Relaxed structures: Fm-3m BaS(100) on P21/c TaON(11-1)

4 cells of BaS(100) on 2 of TaON(11-1), with [001] along [101]; the film is strained by +2.9% and −1.2% in the plane and −0.1% along its normal. The learned potential PET-MAD placed the film on the substrate, for up to three pairs of terminations. DFT then relaxed up to 6 Å on each side of the interface, with the rest of the substrate held and the rest of the film rigid, and the same atoms of each slab alone.

The interface (24 Ba, 48 N, 48 O, 24 S and 48 Ta atoms), relaxed in r2SCAN+rVV10:
192
Lattice="6.5438 0 0 -0.3362 12.6887 0 0 0 50.4" pbc="T T F"
O 4.089 2.143 7.337
O 0.649 8.487 7.337
N 1.186 1.317 7.634
N 4.29 7.661 7.634
N 5.754 4.385 7.679
N 2.314 10.729 7.679
O 5.665 0.135 8.093
Ta 5.869 2.36 8.103
O 2.225 6.479 8.093
Ta 2.429 8.705 8.103
Ta 4.271 5.789 8.347
Ta 0.831 12.133 8.347
O 2.901 4.214 8.386
O 6.005 10.558 8.386
Ta 2.66 2.187 8.681
Ta 0.931 5.063 8.65
Ta 5.764 8.532 8.681
Ta 4.035 11.407 8.65
N 3.007 0.143 9.116
N 6.111 6.487 9.116
N 0.81 3.153 9.353
N 3.914 9.498 9.353
O 4.774 2.341 9.702
O 1.334 8.686 9.702
O 3.967 6.031 10.277
O 0.528 12.375 10.277
N 1.282 5.365 10.667
N 4.386 11.709 10.667
N 2.562 2.02 10.852
N 5.666 8.365 10.852
Ta 5.969 6.264 11.157
Ta 2.529 12.609 11.157
Ta 1.175 3.397 11.398
O 5.7 4.272 11.367
Ta 4.279 9.741 11.398
O 2.26 10.617 11.367
Ta 4.399 2.723 11.624
Ta 0.959 9.067 11.624
O 6.407 1.862 11.709
O 2.967 8.206 11.709
Ta 2.67 6.247 11.897
Ta 5.774 12.591 11.897
N 3.019 4.136 12.152
N 6.123 10.48 12.152
N 4.255 0.787 12.38
N 0.815 7.132 12.38
O 1.554 0.071 12.711
O 4.658 6.415 12.711
O 0.877 3.72 13.384
O 3.981 10.065 13.384
N 4.733 3.007 13.718
N 1.293 9.351 13.718
N 2.523 6.002 13.948
N 5.626 12.346 13.948
Ta 2.867 3.895 14.205
Ta 5.971 10.239 14.205
O 2.597 1.918 14.436
O 5.701 8.262 14.436
Ta 4.587 1.079 14.479
Ta 1.147 7.424 14.479
Ta 1.284 0.358 14.681
O 6.378 5.863 14.724
Ta 4.388 6.702 14.681
O 2.938 12.207 14.724
Ta 6.108 3.886 14.955
Ta 2.668 10.23 14.955
N 6.453 1.779 15.212
N 3.013 8.124 15.212
N 4.243 4.774 15.442
N 0.803 11.119 15.442
O 1.554 4.061 15.776
O 4.658 10.405 15.776
O 4.317 1.366 16.449
O 0.877 7.71 16.449
N 1.629 0.652 16.783
N 4.733 6.997 16.783
N 5.963 3.648 17.013
N 2.523 9.992 17.013
Ta 6.307 1.541 17.27
Ta 2.867 7.885 17.27
Ta 4.587 5.069 17.544
O 2.597 5.908 17.501
Ta 1.147 11.414 17.544
O 5.701 12.252 17.501
Ta 1.284 4.348 17.746
Ta 4.388 10.692 17.746
O 3.274 3.509 17.789
O -0.166 9.853 17.789
Ta 3.004 1.532 18.02
Ta 6.108 7.876 18.02
N -0.091 5.769 18.277
N 3.013 12.114 18.277
N 1.139 2.42 18.507
N 4.243 8.765 18.507
O 4.994 1.707 18.841
O 1.554 8.051 18.841
O 4.317 5.356 19.514
O 0.877 11.701 19.514
N 1.614 4.646 19.817
N 4.745 10.997 19.886
N 2.856 1.276 20.077
N 5.965 7.652 20.083
Ta 6.307 5.532 20.296
Ta 2.853 11.87 20.379
O 5.997 3.571 20.522
O 2.598 9.891 20.545
Ta 1.47 2.704 20.569
Ta 4.583 9.075 20.637
Ta 4.684 2.014 20.813
O 3.278 7.498 20.844
Ta 1.296 8.361 20.83
O 0.161 1.165 20.865
Ta 2.989 5.506 21.037
Ta 6.183 11.871 21.134
N 3.285 3.409 21.334
N -0.088 9.764 21.38
N 1.143 6.401 21.544
N 4.607 0.053 21.608
O 4.987 5.746 21.866
O 1.595 12.031 21.953
O 1.103 3.059 22.498
O 4.281 9.368 22.626
N 4.95 2.333 22.86
N 1.686 8.561 22.901
N 2.856 5.269 23.06
N 6.036 11.686 23.232
Ta -0.149 9.58 23.445
Ta 3.097 3.244 23.503
Ta 1.479 6.679 23.545
Ta 4.882 0.384 23.586
O 2.84 1.213 23.778
O 0.145 5.216 23.847
Ta 4.732 5.957 23.765
O 6.109 7.547 23.862
Ta 6.39 3.142 24
Ta 1.201 12.34 24.229
Ta 3.194 9.268 24.364
N 3.273 7.261 24.546
O 3.379 11.816 24.522
N 6.501 1.195 24.576
N 4.61 4.163 24.608
N 1.371 10.338 24.551
O 1.708 3.362 24.892
O 5.077 9.67 24.915
S 0.782 12.246 26.792
Ba 0.096 8.999 26.994
S 3.203 9.068 27.049
Ba 3.561 5.624 27.103
S 0.329 5.906 27.136
Ba 3.884 12.167 27.147
Ba 0.761 2.634 27.271
S 4.016 2.505 27.42
S 0.253 9.037 30.244
Ba 0.389 5.834 30.27
S 3.666 5.819 30.29
Ba 3.541 8.957 30.25
S 3.651 12.105 30.31
Ba 0.386 12.155 30.316
S 0.621 2.615 30.384
Ba 3.885 2.632 30.395
Ba 0.526 2.63 33.498
S 3.798 2.63 33.498
S 0.442 5.802 33.498
Ba 3.714 5.802 33.498
Ba 0.358 8.974 33.498
S 3.63 8.974 33.498
S 0.274 12.146 33.498
Ba 3.546 12.146 33.498
S 0.526 2.63 36.689
Ba 3.798 2.63 36.689
Ba 0.442 5.802 36.689
S 3.714 5.802 36.689
S 0.358 8.974 36.689
Ba 3.63 8.974 36.689
Ba 0.274 12.146 36.689
S 3.546 12.146 36.689
Ba 0.532 2.632 39.888
S 3.796 2.633 39.896
S 0.441 5.805 39.896
Ba 3.72 5.804 39.888
Ba 0.364 8.976 39.888
S 3.629 8.977 39.896
S 0.273 12.149 39.896
Ba 3.551 12.148 39.888
S 0.527 2.627 43.011
Ba 3.8 2.626 43.011
Ba 0.444 5.799 43.011
S 3.715 5.8 43.011
S 0.359 8.972 43.011
Ba 3.632 8.971 43.011
Ba 0.276 12.143 43.011
S 3.547 12.144 43.011

The strained slab of Fm-3m BaS(100) alone (24 Ba and 24 S atoms), relaxed in r2SCAN+rVV10:
48
Lattice="6.5438 0 0 -0.3362 12.6887 0 0 0 30.24" pbc="T T F"
Ba 0.399 2.557 7.197
S 3.663 2.56 7.202
S 0.309 5.733 7.203
Ba 3.58 5.73 7.2
Ba 0.226 8.902 7.202
S 3.495 8.904 7.205
S 0.142 12.079 7.203
Ba 3.415 12.074 7.2
S 0.391 2.561 10.319
Ba 3.664 2.56 10.326
Ba 0.308 5.73 10.326
S 3.576 5.734 10.321
S 0.22 8.908 10.322
Ba 3.496 8.905 10.328
Ba 0.14 12.077 10.326
S 3.41 12.078 10.321
Ba 0.39 2.561 13.529
S 3.662 2.561 13.529
S 0.306 5.733 13.529
Ba 3.577 5.733 13.529
Ba 0.222 8.905 13.529
S 3.494 8.905 13.529
S 0.138 12.078 13.529
Ba 3.409 12.078 13.529
S 0.39 2.561 16.721
Ba 3.662 2.561 16.721
Ba 0.306 5.733 16.721
S 3.577 5.733 16.721
S 0.222 8.905 16.721
Ba 3.494 8.905 16.721
Ba 0.138 12.078 16.721
S 3.409 12.078 16.721
Ba 0.396 2.563 19.919
S 3.66 2.564 19.927
S 0.305 5.736 19.927
Ba 3.583 5.735 19.919
Ba 0.227 8.908 19.919
S 3.492 8.909 19.927
S 0.136 12.081 19.927
Ba 3.415 12.08 19.919
S 0.391 2.559 23.043
Ba 3.664 2.558 23.043
Ba 0.308 5.73 23.043
S 3.579 5.731 23.043
S 0.223 8.903 23.043
Ba 3.496 8.902 23.043
Ba 0.14 12.075 23.043
S 3.411 12.076 23.043
